Relaxed structures: P63mc CuI(10-10) on Pm-3m BaSnO3(100)

3 cells of CuI(10-10) on 5 of BaSnO3(100), with [1-210] along [010]; the film is strained by −1.3% and −2.2% in the plane and +2.0% along its normal. The learned potential PET-MAD placed the film on the substrate, for up to three pairs of terminations. DFT then relaxed up to 6 Å on each side of the interface, with the rest of the substrate held and the rest of the film rigid, and the same atoms of each slab alone.

The interface (25 Ba, 30 Cu, 30 I, 75 O and 25 Sn atoms), relaxed in r2SCAN+rVV10:
185
Lattice="4.1233 0 0 0 20.6164 0 0 0 51.2" pbc="T T F"
O 2.059 2.06 6.828
O 2.059 6.183 6.828
O 2.059 10.307 6.828
O 2.059 14.43 6.828
O 2.059 18.553 6.828
Ba 0.001 -0.001 6.952
Ba 0.001 4.122 6.952
Ba 0.001 8.245 6.952
Ba 0.001 12.369 6.952
Ba 0.001 16.492 6.952
O 2.062 -0.002 8.889
O 0 2.06 8.889
Sn 2.061 2.059 8.867
O 2.062 4.122 8.889
O 0 6.183 8.889
Sn 2.061 6.183 8.867
O 2.062 8.245 8.889
O 0 10.307 8.889
Sn 2.061 10.306 8.867
O 2.062 12.368 8.889
O 0 14.43 8.889
Sn 2.061 14.429 8.867
O 2.062 16.491 8.889
O 0 18.553 8.889
Sn 2.061 18.552 8.867
O 2.061 2.062 10.938
O 2.061 6.185 10.938
O 2.061 10.309 10.938
O 2.061 14.432 10.938
O 2.061 18.555 10.938
Ba 4.121 4.12 10.967
Ba 4.121 8.244 10.967
Ba 4.121 12.367 10.967
Ba 4.121 16.49 10.967
Ba 4.121 20.614 10.967
O 2.062 0 13.001
O 0 2.062 13.001
Sn 2.062 2.062 13.001
O 2.062 4.123 13.001
O 0 6.185 13.001
Sn 2.062 6.185 13.001
O 2.062 8.246 13.001
O 0 10.308 13.001
Sn 2.062 10.308 13.001
O 2.062 12.37 13.001
O 0 14.431 13.001
Sn 2.062 14.431 13.001
O 2.062 16.493 13.001
O 0 18.555 13.001
Sn 2.062 18.555 13.001
Ba 0 0 15.063
O 2.062 2.062 15.063
Ba 0 4.123 15.063
O 2.062 6.185 15.063
Ba 0 8.246 15.063
O 2.062 10.308 15.063
Ba 0 12.37 15.063
O 2.062 14.431 15.063
Ba 0 16.493 15.063
O 2.062 18.555 15.063
O 2.062 0 17.125
O 0 2.062 17.125
Sn 2.062 2.062 17.125
O 2.062 4.123 17.125
O 0 6.185 17.125
Sn 2.062 6.185 17.125
O 2.062 8.246 17.125
O 0 10.308 17.125
Sn 2.062 10.308 17.125
O 2.062 12.37 17.125
O 0 14.431 17.125
Sn 2.062 14.431 17.125
O 2.062 16.493 17.125
O 0 18.555 17.125
Sn 2.062 18.555 17.125
Ba 0 0 19.186
O 2.062 2.062 19.186
Ba 0 4.123 19.186
O 2.062 6.185 19.186
Ba 0 8.246 19.186
O 2.062 10.308 19.186
Ba 0 12.37 19.186
O 2.062 14.431 19.186
Ba 0 16.493 19.186
O 2.062 18.555 19.186
Sn 2.061 2.071 21.243
O 2.06 4.128 21.207
Sn 2.06 10.325 21.248
O 4.122 10.283 21.241
O 2.061 12.373 21.215
Sn 2.062 14.419 21.249
O 2.064 16.487 21.244
Sn 2.067 18.545 21.235
O 0.006 18.578 21.245
O 2.065 0.013 21.263
O 4.123 2.064 21.262
Sn 2.059 6.188 21.254
O 4.12 6.178 21.261
O 2.059 8.24 21.284
O 0 14.447 21.256
Ba 4.118 4.138 23.248
Ba 0.009 0.014 23.265
O 2.055 2.221 23.326
O 2.053 6.034 23.349
Ba 4.119 8.265 23.292
O 2.058 10.419 23.3
O 2.059 14.37 23.319
Ba 0.008 16.446 23.317
O 2.079 18.52 23.285
Ba 4.121 12.377 23.399
O 2.078 0.012 25.012
O 2.058 8.228 25.057
O 2.07 16.553 25.25
Sn 2.058 10.238 25.339
O 4.118 10.255 25.276
O 4.119 14.452 25.254
Sn 2.092 18.57 25.307
Sn 2.055 2.009 25.377
Sn 2.049 6.24 25.416
Sn 2.06 14.501 25.376
O 4.113 2.246 25.455
O 4.109 5.964 25.457
O 2.049 12.355 25.583
O 0.01 18.725 25.583
O 2.042 4.104 25.833
Cu 4.116 4.12 26.488
Cu 0.525 19.315 27.372
Cu 1.996 11.847 27.477
I 1.928 0.703 28.137
I 1.957 7.213 28.228
I 1.978 14.424 28.288
I 4.048 10.969 28.974
Cu 4.015 8.389 29.135
I 3.917 4.088 29.151
I 3.689 17.922 29.277
Cu 4.046 1.63 29.443
Cu 4.061 15.432 29.401
Cu 4.017 11.755 31.488
Cu 4.02 4.995 31.581
I 4.018 7.583 31.641
I 4.019 14.365 31.727
Cu 4.03 18.715 31.665
I 4.015 0.65 31.758
Cu 1.954 1.568 32.916
I 1.954 4.139 32.947
Cu 1.954 8.44 32.916
I 1.954 11.011 32.947
Cu 1.954 15.312 32.916
I 1.954 17.884 32.947
I 1.954 0.704 35.352
Cu 1.952 5.005 35.383
I 1.954 7.576 35.352
Cu 1.952 11.877 35.383
I 1.954 14.448 35.352
Cu 1.952 18.749 35.383
Cu 4.016 1.568 36.64
Cu 4.016 8.44 36.64
Cu 4.016 15.312 36.64
I 4.016 4.139 36.671
I 4.016 11.011 36.671
I 4.016 17.884 36.671
I 4.016 0.704 39.076
Cu 4.014 5.005 39.107
I 4.016 7.576 39.076
Cu 4.014 11.877 39.107
I 4.016 14.448 39.076
Cu 4.014 18.749 39.107
I 1.951 4.098 40.364
I 1.951 10.971 40.364
I 1.951 17.843 40.364
Cu 1.955 1.516 40.49
Cu 1.955 8.388 40.49
Cu 1.955 15.26 40.49
I 1.962 0.489 42.829
I 1.962 7.361 42.829
I 1.962 14.233 42.829
Cu 1.95 4.564 42.881
Cu 1.95 11.436 42.881
Cu 1.95 18.308 42.881
Cu 4.027 1.981 43.012
Cu 4.027 8.854 43.012
Cu 4.027 15.726 43.012
I 4.011 4.095 44.33
I 4.011 10.967 44.33
I 4.011 17.839 44.33

The strained slab of P63mc CuI(10-10) alone (30 Cu and 30 I atoms), relaxed in r2SCAN+rVV10:
60
Lattice="4.1233 0 0 0 20.6164 0 0 0 30.24" pbc="T T F"
I 1.956 0.388 6.93
I 1.955 7.26 6.928
I 1.955 14.127 6.927
I 4.016 3.592 8.212
I 4.018 10.459 8.214
I 4.019 17.332 8.214
Cu 4.016 6.535 8.322
Cu 4.017 13.403 8.321
Cu 4.019 20.274 8.321
Cu 1.955 5.109 8.379
Cu 1.956 11.976 8.374
Cu 1.958 18.849 8.367
Cu 4.014 4.984 10.373
Cu 4.01 11.854 10.373
Cu 4.009 18.727 10.374
I 4.012 0.668 10.739
I 4.011 7.541 10.74
I 4.011 14.412 10.74
Cu 1.95 1.606 11.901
I 1.95 4.178 11.933
Cu 1.95 8.478 11.901
I 1.95 11.05 11.933
Cu 1.95 15.351 11.901
I 1.95 17.922 11.933
I 1.95 0.742 14.337
I 1.95 7.614 14.337
I 1.95 14.486 14.337
Cu 1.948 5.043 14.368
Cu 1.948 11.915 14.368
Cu 1.948 18.788 14.368
Cu 4.012 1.606 15.625
Cu 4.012 8.478 15.625
Cu 4.012 15.351 15.625
I 4.012 4.178 15.657
I 4.012 11.05 15.657
I 4.012 17.922 15.657
I 4.012 0.742 18.061
Cu 4.01 5.043 18.092
I 4.012 7.614 18.061
Cu 4.01 11.915 18.092
I 4.012 14.486 18.061
Cu 4.01 18.788 18.092
I 1.947 4.137 19.349
I 1.947 11.009 19.349
I 1.947 17.881 19.349
Cu 1.951 1.554 19.475
Cu 1.951 8.426 19.475
Cu 1.951 15.298 19.475
I 1.958 0.527 21.814
I 1.958 7.399 21.814
I 1.958 14.271 21.814
Cu 1.946 4.603 21.866
Cu 1.946 11.475 21.866
Cu 1.946 18.347 21.866
Cu 4.023 2.02 21.997
Cu 4.023 8.892 21.997
Cu 4.023 15.764 21.997
I 4.007 4.133 23.315
I 4.007 11.005 23.315
I 4.007 17.877 23.315

The interface (25 Ba, 30 Cu, 30 I, 75 O and 25 Sn atoms), relaxed in r2SCAN+rVV10:
185
Lattice="4.1233 0 0 0 20.6164 0 0 0 50.4" pbc="T T F"
O 2.064 -0.002 6.521
Sn 2.06 2.06 6.539
O 4.122 2.059 6.521
O 2.064 4.122 6.521
Sn 2.06 6.184 6.539
O 4.122 6.182 6.521
O 2.064 8.245 6.521
Sn 2.06 10.307 6.539
O 4.122 10.306 6.521
O 2.064 12.368 6.521
Sn 2.06 14.43 6.539
O 4.122 14.429 6.521
O 2.064 16.491 6.521
Sn 2.06 18.553 6.539
O 4.122 18.552 6.521
Ba 4.122 4.12 8.512
Ba 4.122 8.243 8.512
Ba 4.122 12.366 8.512
Ba 4.122 16.49 8.512
Ba 4.122 20.613 8.512
O 2.062 2.061 8.565
O 2.062 6.184 8.565
O 2.062 10.307 8.565
O 2.062 14.43 8.565
O 2.062 18.554 8.565
O 2.064 -0.002 10.622
O 0.001 2.061 10.621
Sn 2.062 2.06 10.627
O 2.064 4.122 10.622
O 0.001 6.184 10.621
Sn 2.062 6.183 10.627
O 2.064 8.245 10.622
O 0.001 10.308 10.621
Sn 2.062 10.306 10.627
O 2.064 12.368 10.622
O 0.001 14.431 10.621
Sn 2.062 14.43 10.627
O 2.064 16.491 10.622
O 0.001 18.554 10.621
Sn 2.062 18.553 10.627
Ba 0 0 12.682
O 2.062 2.062 12.682
Ba 0 4.123 12.682
O 2.062 6.185 12.682
Ba 0 8.246 12.682
O 2.062 10.308 12.682
Ba 0 12.37 12.682
O 2.062 14.431 12.682
Ba 0 16.493 12.682
O 2.062 18.555 12.682
O 2.062 0 14.743
O 0 2.062 14.743
Sn 2.062 2.062 14.743
O 2.062 4.123 14.743
O 0 6.185 14.743
Sn 2.062 6.185 14.743
O 2.062 8.246 14.743
O 0 10.308 14.743
Sn 2.062 10.308 14.743
O 2.062 12.37 14.743
O 0 14.431 14.743
Sn 2.062 14.431 14.743
O 2.062 16.493 14.743
O 0 18.555 14.743
Sn 2.062 18.555 14.743
Ba 0 0 16.805
O 2.062 2.062 16.805
Ba 0 4.123 16.805
O 2.062 6.185 16.805
Ba 0 8.246 16.805
O 2.062 10.308 16.805
Ba 0 12.37 16.805
O 2.062 14.431 16.805
Ba 0 16.493 16.805
O 2.062 18.555 16.805
O 2.062 0 18.867
O 0 2.062 18.867
Sn 2.062 2.062 18.867
O 2.062 4.123 18.867
O 0 6.185 18.867
Sn 2.062 6.185 18.867
O 2.062 8.246 18.867
O 0 10.308 18.867
Sn 2.062 10.308 18.867
O 2.062 12.37 18.867
O 0 14.431 18.867
Sn 2.062 14.431 18.867
O 2.062 16.493 18.867
O 0 18.555 18.867
Sn 2.062 18.555 18.867
Ba 0.001 0.009 20.901
O 2.059 2.122 20.946
Ba 4.119 4.127 20.923
Ba 4.116 8.24 20.909
O 2.055 10.324 20.903
Ba 4.118 12.39 20.916
O 2.059 14.43 20.94
Ba 0.001 16.469 20.909
O 2.067 18.542 20.897
O 2.054 6.124 20.952
O 2.064 0.024 22.903
O 2.048 8.219 22.909
Sn 2.047 10.319 22.936
O 4.11 10.323 22.896
O 0.009 18.542 22.888
Sn 2.071 18.547 22.922
Sn 2.058 2.048 23.024
Sn 2.045 6.197 23.041
O 2.052 12.401 23.012
Sn 2.055 14.434 23.036
O 2.059 16.469 22.995
O 4.118 2.089 23.059
O 2.049 4.124 23.142
O 4.108 6.155 23.077
O 4.117 14.438 23.073
O 2.047 10.24 24.913
O 2.081 18.614 24.902
Ba 4.104 4.122 25.009
Ba 4.08 8.402 24.956
Ba 4.108 12.308 25.025
Ba 4.102 16.581 24.991
Ba 0.054 20.438 24.95
O 2.004 1.975 25.113
O 2.06 6.282 25.146
O 2.067 14.444 25.14
Cu 2.373 1.656 26.928
Cu 1.772 6.436 27.033
Cu 1.976 14.602 27.023
I 2.035 11.116 27.83
I 1.962 17.755 27.872
I 1.966 4.029 28.06
I 4.071 0.815 28.623
I 0.116 7.859 28.571
I 4.06 14.606 28.662
Cu 3.984 5.4 28.804
Cu 4.016 18.886 28.809
Cu 4.099 12.082 28.956
Cu 4.052 1.748 31.122
Cu 4.069 8.579 31.132
Cu 4.057 15.495 31.146
I 4.054 4.341 31.266
I 4.058 11.147 31.327
I 4.054 18.07 31.281
I 1.997 0.917 32.494
Cu 1.996 5.217 32.462
I 1.997 7.789 32.494
Cu 1.996 12.089 32.462
I 1.997 14.661 32.494
Cu 1.996 18.961 32.462
Cu 1.995 1.782 34.929
I 1.997 4.353 34.898
Cu 1.995 8.654 34.929
I 1.997 11.225 34.898
Cu 1.995 15.526 34.929
I 1.997 18.097 34.898
I 4.058 0.917 36.218
Cu 4.058 5.217 36.186
I 4.058 7.789 36.218
Cu 4.058 12.089 36.186
I 4.058 14.661 36.218
Cu 4.058 18.961 36.186
I 4.059 4.353 38.622
I 4.059 11.225 38.622
I 4.059 18.097 38.622
Cu 4.056 1.782 38.653
Cu 4.056 8.654 38.653
Cu 4.056 15.526 38.653
I 1.994 0.876 39.91
I 1.994 7.748 39.91
I 1.994 14.62 39.91
Cu 1.998 5.165 40.036
Cu 1.998 12.037 40.036
Cu 1.998 18.91 40.036
Cu 1.992 1.342 42.427
I 2.004 4.138 42.375
Cu 1.992 8.214 42.427
I 2.004 11.01 42.375
Cu 1.992 15.086 42.427
I 2.004 17.882 42.375
Cu 4.07 5.631 42.559
Cu 4.07 12.503 42.559
Cu 4.07 19.375 42.559
I 4.054 0.872 43.876
I 4.054 7.744 43.876
I 4.054 14.616 43.876
